Relaxed structures from a DFT study of these cases, among others:
- the reaction HfBr2* + F* + HBr(g) → HfBr3* + HF(g) at a top Hf atom (originally bonded to 6 F) on HfF4(100)
- the reaction HfBr3* + F* → Hf vacancy + HfFBr3(g) at a top Hf atom (originally bonded to 6 F) on HfF4(100)
- the reaction Hf* + 4 F* → Hf vacancy + HfF4(g) at a top Hf atom (originally bonded to 6 F) on HfF4(100)
- the reaction Hf* + 4 F* + 3 HBr(g) → Hf vacancy + HfFBr3(g) + 3 HF(g) at a top Hf atom (originally bonded to 6 F) on HfF4(100)
- the etch reaction HfF4(s) + 3 HBr(g) → HfFBr3(g) + 3 HF(g) of bulk HfF4 (C2/c)
- the reaction HfBr2* + F* + SiBr4(g) → HfBr3* + SiFBr3(g) at a top Hf atom (originally bonded to 6 F) on HfF4(100)
- the reaction Hf* + 4 F* + 3 SiBr4(g) → Hf vacancy + HfFBr3(g) + 3 SiFBr3(g) at a top Hf atom (originally bonded to 6 F) on HfF4(100)
- a top Hf atom (originally bonded to 6 F) carrying 2 Br (the surface has 2 F fewer) on HfF4(100)

They can include metastable forms and reference structures, such as a clean host or a free molecule. Learned potentials proposed many of the starting structures, and made any amorphous part.

A slab (Br3F125Hf32), relaxed in r2SCAN+rVV10 with the first 54 atoms held:
160
Lattice="12.5099 0 0 -3.1301 12.1119 0 0 0 32.5" pbc="T T F"
F 6.862 3.337 6
F -0.847 4.198 6.009
F -0.958 9.393 6
F 3.844 10.254 6.009
F 12.185 1.041 6.611
F 3.534 3.062 6.595
F 4.365 7.097 6.611
F 8.224 9.118 6.595
F 9.27 5.714 6.898
F 1.45 11.769 6.898
F 7.005 0.626 7.086
F -0.815 6.682 7.086
F 9.272 3.13 7.294
F 1.452 9.186 7.294
Hf 7.364 2.529 7.61
Hf 10.753 4.718 7.566
Hf -0.456 8.585 7.61
Hf 2.933 10.774 7.566
F 1.586 2.205 8.095
F 6.276 8.261 8.095
F 4.196 5.037 8.199
F 8.885 11.093 8.199
F 5.468 2.561 8.308
F 10.158 8.617 8.308
F 11.482 2.902 8.389
F 3.661 8.958 8.389
Hf -0.117 1.059 8.47
Hf 3.429 3.119 8.461
Hf 4.573 7.115 8.47
Hf 8.118 9.175 8.461
F 7.421 4.031 8.985
F -0.319 5.206 9.028
F -0.399 10.087 8.985
F 4.371 11.262 9.028
F 1.973 4.347 9.243
F 6.662 10.404 9.243
F 10.512 0.708 9.254
F 3.602 1.217 9.28
F 8.157 1.512 9.276
F 6.129 6.044 9.302
F 2.691 6.764 9.254
F 8.292 7.274 9.28
F 0.337 7.568 9.277
F -1.691 12.1 9.302
F 9.638 5.04 9.384
F 1.818 11.096 9.384
F 0.243 1.979 10.409
F 4.248 3.604 10.396
Hf 7.881 5.522 10.368
Hf 1.084 5.927 10.354
F 4.932 8.034 10.41
F 8.938 9.661 10.396
Hf 0.06 11.578 10.368
Hf 5.774 11.983 10.354
F 7.159 0.314 11.404
F 6.29 4.601 11.414
F 2.766 5.388 11.426
F -0.646 6.354 11.432
F -1.543 10.662 11.411
F 7.458 11.453 11.424
F 4.662 0.418 11.471
F 2.287 0.931 11.513
F 9.447 1.524 11.502
F 8.669 3.916 11.467
F 0.607 4.196 11.453
F 9.376 6.425 11.503
F 6.985 6.989 11.503
F 1.634 7.556 11.538
F 0.811 9.955 11.461
F 5.297 10.263 11.472
F 0 0.379 12.34
Hf 0.919 2.279 12.34
Hf 4.387 4.433 12.315
F 4.682 6.447 12.308
Hf 5.604 8.327 12.328
Hf 9.068 10.474 12.306
F 2.793 3.086 12.383
F 7.472 9.138 12.371
F 5.173 2.578 12.72
F 11.436 2.555 12.744
F 3.617 8.629 12.735
F 9.87 8.61 12.724
F 2.487 10.81 12.987
Hf 5.938 0.713 13.088
F 7.558 2.051 13.099
Hf 9.433 2.87 13.119
F 10.381 4.738 13.085
Hf 10.678 6.753 13.135
F -0.253 8.102 13.112
Hf 1.616 8.921 13.13
F 5.704 4.783 13.918
F 8.74 6.562 13.936
F -2.144 10.776 13.909
F 4.422 11.793 13.927
F 3.99 0.475 13.956
F 9.71 0.956 13.972
F 1.598 1.203 14.01
F 0.943 3.637 13.956
F 8.1 4.186 14.004
F 3.202 4.923 14.011
F -0.181 5.803 14.026
F 6.286 7.254 13.975
F 5.611 9.648 13.988
F 0.241 10.195 14.044
F 7.85 10.948 13.997
F 1.949 7.073 14.124
F 6.033 1.458 14.99
F 2.385 9.376 14.998
Hf 6.078 11.357 15.048
F 10.182 3.166 15.051
Hf 7.185 5.713 15.07
F -1.737 7.506 15.097
Hf -0.714 11.706 15.066
Hf 1.502 5.251 15.173
F 8.247 0.818 16.076
F 2.341 3.631 16.128
F 6.735 3.955 16.146
F 7.641 7.418 16.098
F -2.515 12.086 16.062
F -0.143 4.406 16.173
F 8.931 5.247 16.168
F 5.477 6.101 16.21
F -1.207 9.933 16.224
F 7.028 9.897 16.22
F 4.529 10.496 16.22
F 1.004 11.293 16.197
F 0.603 6.809 16.272
F 10.523 0.151 16.386
F 2.747 1.143 16.353
F 2.918 5.93 16.653
Hf 6.83 2.061 16.929
F 4.806 2.466 16.959
Hf 10.456 4.109 16.978
Hf -0.877 8.026 17.018
Hf 2.593 10.232 16.954
F 3.308 8.291 17.061
F 11.542 2.313 17.19
F 8.766 2.913 17.219
F 0.898 9.055 17.217
F 6.142 0.134 17.257
F -1.563 6.083 17.338
F 9.603 8.25 17.47
F 5.632 8.379 17.544
Hf 11.982 0.436 17.773
Hf 7.651 8.722 17.787
Hf 2.891 2.503 17.907
Hf 4.403 6.768 17.885
F 8.849 10.538 17.915
F 1.248 1.046 18.382
F 1.454 3.562 18.587
F 6.809 2.187 18.795
F 10.471 4.037 18.848
F 2.66 10.24 18.822
Br 7.187 6.342 18.918
F -0.772 8.094 18.891
Br 4.369 4.413 19.103
F 3.657 1.382 19.216
F 10.973 0.551 19.347
F 7.138 9.461 19.437
Br 3.717 7.63 20.095

A slab (Br3F125Hf32), relaxed in r2SCAN+rVV10 with the first 54 atoms held:
160
Lattice="12.5099 0 0 -3.1301 12.1119 0 0 0 32.5" pbc="T T F"
F 6.862 3.337 6
F -0.847 4.198 6.009
F -0.958 9.393 6
F 3.844 10.254 6.009
F 12.185 1.041 6.611
F 3.534 3.062 6.595
F 4.365 7.097 6.611
F 8.224 9.118 6.595
F 9.27 5.714 6.898
F 1.45 11.769 6.898
F 7.005 0.626 7.086
F -0.815 6.682 7.086
F 9.272 3.13 7.294
F 1.452 9.186 7.294
Hf 7.364 2.529 7.61
Hf 10.753 4.718 7.566
Hf -0.456 8.585 7.61
Hf 2.933 10.774 7.566
F 1.586 2.205 8.095
F 6.276 8.261 8.095
F 4.196 5.037 8.199
F 8.885 11.093 8.199
F 5.468 2.561 8.308
F 10.158 8.617 8.308
F 11.482 2.902 8.389
F 3.661 8.958 8.389
Hf -0.117 1.059 8.47
Hf 3.429 3.119 8.461
Hf 4.573 7.115 8.47
Hf 8.118 9.175 8.461
F 7.421 4.031 8.985
F -0.319 5.206 9.028
F -0.399 10.087 8.985
F 4.371 11.262 9.028
F 1.973 4.347 9.243
F 6.662 10.404 9.243
F 10.512 0.708 9.254
F 3.602 1.217 9.28
F 8.157 1.512 9.276
F 6.129 6.044 9.302
F 2.691 6.764 9.254
F 8.292 7.274 9.28
F 0.337 7.568 9.277
F -1.691 12.1 9.302
F 9.638 5.04 9.384
F 1.818 11.096 9.384
F 0.243 1.979 10.409
F 4.248 3.604 10.396
Hf 7.881 5.522 10.368
Hf 1.084 5.927 10.354
F 4.932 8.034 10.41
F 8.938 9.661 10.396
Hf 0.06 11.578 10.368
Hf 5.774 11.983 10.354
F 7.166 0.308 11.438
F 6.28 4.597 11.42
F 2.779 5.4 11.433
F -0.677 6.351 11.4
F 0.849 9.953 11.421
F -1.527 10.652 11.425
F 7.476 11.464 11.395
F 4.666 0.411 11.494
F 2.284 0.915 11.518
F 9.42 1.529 11.513
F 8.664 3.928 11.469
F 0.604 4.204 11.462
F 9.333 6.442 11.536
F 6.966 6.966 11.524
F 1.638 7.56 11.495
F 5.306 10.26 11.451
F 0.001 0.388 12.348
Hf 0.905 2.267 12.334
F 2.77 3.082 12.34
Hf 4.389 4.432 12.328
Hf 5.61 8.326 12.335
F 7.478 9.128 12.337
Hf 9.074 10.479 12.296
F 4.684 6.455 12.377
F 11.406 2.573 12.739
F 3.612 8.631 12.688
F 9.865 8.629 12.746
F 5.146 2.584 12.769
F -0.249 8.102 13.047
F 2.517 10.809 13.014
Hf 5.952 0.718 13.114
F 7.526 2.101 13.107
Hf 9.399 2.897 13.144
F 10.337 4.759 13.116
Hf 10.659 6.765 13.118
Hf 1.622 8.911 13.084
F -0.18 5.758 13.913
F 5.585 9.695 13.919
F 0.24 10.239 13.911
F -2.166 10.815 13.948
F 7.84 10.963 13.904
F 4.048 0.5 13.98
F 9.672 0.978 13.961
F 1.645 1.193 14.016
F 0.895 3.569 13.957
F 8.074 4.273 14.022
F 3.167 4.814 14.019
F 5.69 4.826 13.958
F 1.926 7.01 14.022
F 4.404 11.845 14.023
F 8.748 6.639 14.104
F 6.327 7.318 14.058
F 6.071 1.508 15.049
F -1.602 7.472 15.02
F 2.358 9.266 14.97
Hf 6.131 11.345 15.046
Hf -0.645 11.691 15.045
F 10.075 3.174 15.099
Hf 1.424 5.229 15.083
Hf 7.131 5.761 15.192
F 7.096 9.796 16.028
F 10.778 0.111 16.139
F 6.738 3.913 16.144
F -0.259 4.379 16.143
F -1.058 9.923 16.113
F 1.096 11.169 16.125
F 0.826 0.047 16.219
F 8.397 0.783 16.208
F 2.081 3.565 16.207
F 5.343 6.108 16.218
F 0.569 6.748 16.22
F 4.609 10.443 16.197
F 3.027 1.118 16.337
F 8.864 5.266 16.285
F 2.855 5.896 16.399
F 7.426 7.321 16.621
F 9.596 8.377 16.861
Hf 2.686 10.108 16.924
Hf 6.914 2.005 16.965
Hf 10.409 4.122 17.031
Hf -0.869 8.039 16.961
F 3.542 8.211 16.964
F 6.176 0.056 17.17
F 4.891 2.556 17.157
F 0.983 8.936 17.233
F 11.282 2.227 17.304
F 8.72 2.952 17.357
F 10.918 6.132 17.351
Hf 11.971 0.343 17.808
Hf 2.983 2.516 17.797
Hf 7.929 9.038 17.826
Hf 4.136 6.441 17.964
F 9.53 10.529 18.009
F 1.152 1.665 18.119
F 3.283 4.402 18.331
F 7.286 11.011 18.269
F 6.846 1.918 18.832
F -1.038 8.32 18.802
F 2.714 10.152 18.793
F 10.538 4.128 18.899
Br 5.559 8.618 18.948
Br 6.035 5.211 19.126
F 3.498 1.682 19.393
F 8.607 8.27 19.391
F 11.765 0.702 19.634
Br 2.41 6.95 19.678

A slab (Br3F125Hf32), relaxed in r2SCAN+rVV10 with the first 54 atoms held:
160
Lattice="12.5099 0 0 -3.1301 12.1119 0 0 0 32.5" pbc="T T F"
F 6.862 3.337 6
F -0.847 4.198 6.009
F -0.958 9.393 6
F 3.844 10.254 6.009
F 12.185 1.041 6.611
F 3.534 3.062 6.595
F 4.365 7.097 6.611
F 8.224 9.118 6.595
F 9.27 5.714 6.898
F 1.45 11.769 6.898
F 7.005 0.626 7.086
F -0.815 6.682 7.086
F 9.272 3.13 7.294
F 1.452 9.186 7.294
Hf 7.364 2.529 7.61
Hf 10.753 4.718 7.566
Hf -0.456 8.585 7.61
Hf 2.933 10.774 7.566
F 1.586 2.205 8.095
F 6.276 8.261 8.095
F 4.196 5.037 8.199
F 8.885 11.093 8.199
F 5.468 2.561 8.308
F 10.158 8.617 8.308
F 11.482 2.902 8.389
F 3.661 8.958 8.389
Hf -0.117 1.059 8.47
Hf 3.429 3.119 8.461
Hf 4.573 7.115 8.47
Hf 8.118 9.175 8.461
F 7.421 4.031 8.985
F -0.319 5.206 9.028
F -0.399 10.087 8.985
F 4.371 11.262 9.028
F 1.973 4.347 9.243
F 6.662 10.404 9.243
F 10.512 0.708 9.254
F 3.602 1.217 9.28
F 8.157 1.512 9.276
F 6.129 6.044 9.302
F 2.691 6.764 9.254
F 8.292 7.274 9.28
F 0.337 7.568 9.277
F -1.691 12.1 9.302
F 9.638 5.04 9.384
F 1.818 11.096 9.384
F 0.243 1.979 10.409
F 4.248 3.604 10.396
Hf 7.881 5.522 10.368
Hf 1.084 5.927 10.354
F 4.932 8.034 10.41
F 8.938 9.661 10.396
Hf 0.06 11.578 10.368
Hf 5.774 11.983 10.354
F 7.163 0.312 11.43
F 8.657 3.903 11.444
F 6.283 4.604 11.423
F 2.779 5.403 11.423
F -0.666 6.357 11.415
F 0.855 9.964 11.44
F -1.532 10.653 11.408
F 7.469 11.46 11.422
F 4.665 0.386 11.515
F 2.283 0.92 11.51
F 9.433 1.51 11.522
F 0.609 4.205 11.455
F 9.337 6.446 11.52
F 6.97 6.978 11.519
F 1.634 7.572 11.493
F 5.303 10.259 11.455
Hf 0.912 2.272 12.331
F 2.78 3.082 12.342
Hf 4.384 4.425 12.314
Hf 5.609 8.329 12.34
Hf 9.076 10.481 12.304
F 0.001 0.391 12.364
F 4.689 6.448 12.368
F 7.477 9.137 12.354
F 5.174 2.574 12.743
F 11.419 2.577 12.714
F 3.614 8.631 12.71
F 9.859 8.625 12.721
F 10.331 4.758 13.05
Hf 5.97 0.709 13.131
F 7.557 2.072 13.129
Hf 9.421 2.881 13.121
Hf 10.646 6.77 13.119
F -0.256 8.108 13.067
Hf 1.615 8.916 13.098
F 2.53 10.807 13.073
F 0.888 3.607 13.94
F 5.615 9.677 13.946
F 0.256 10.25 13.941
F -2.118 10.802 13.904
F 4.041 0.536 13.996
F 9.759 0.979 14.024
F 1.666 1.234 14
F 8.054 4.249 13.959
F 3.17 4.846 13.993
F 5.664 4.777 13.951
F -0.244 5.773 13.97
F 1.911 6.997 13.979
F 6.323 7.279 14.043
F 7.887 10.923 13.998
F 4.48 11.847 13.982
F 8.738 6.605 14.069
F 10.102 3.241 15.034
F -1.682 7.563 15.019
F 2.333 9.22 15.008
Hf -0.66 11.725 15.049
F 6.084 1.461 15.067
Hf 1.43 5.26 15.07
Hf 7.121 5.683 15.121
Hf 6.163 11.333 15.097
F 0.692 0.071 16.029
F 2.215 3.619 16.126
F 6.72 3.879 16.131
F 1.14 11.232 16.1
F 8.38 0.797 16.186
F -0.172 4.438 16.189
F 8.852 5.209 16.222
F 5.346 6.096 16.203
F 0.547 6.828 16.164
F 6.953 9.708 16.165
F -1.029 10.01 16.16
F 4.55 10.485 16.167
F 2.826 5.992 16.391
F 7.535 12.061 16.445
F 2.903 1.075 16.461
F 7.481 7.22 16.513
Hf -0.883 8.087 16.946
F 9.613 8.657 16.915
Hf 2.662 10.144 16.933
Hf 6.931 2.001 16.992
F 11.334 2.26 17.034
Hf 10.448 4.118 16.985
F 3.615 8.265 17.006
F 4.891 2.494 17.164
F 6.195 0.072 17.267
F 8.754 2.954 17.34
F 10.855 6.18 17.263
F 0.973 8.968 17.253
Hf 2.972 2.583 17.805
Hf 7.808 8.721 17.845
Hf 12.158 0.497 17.856
Hf 4.132 6.483 17.944
F 1.021 2.178 18.093
F 3.399 4.48 18.259
F 8.364 10.588 18.302
F -1.881 11.817 18.546
F 10.669 4.101 18.842
F -1.035 8.259 18.801
F 2.702 10.145 18.805
F 6.871 2.015 18.861
Br 6.113 5.404 19.112
Br 5.554 8.845 19.079
F 8.603 7.718 19.211
F 11.183 0.917 19.407
F 3.398 1.867 19.477
Br 2.444 6.965 19.694
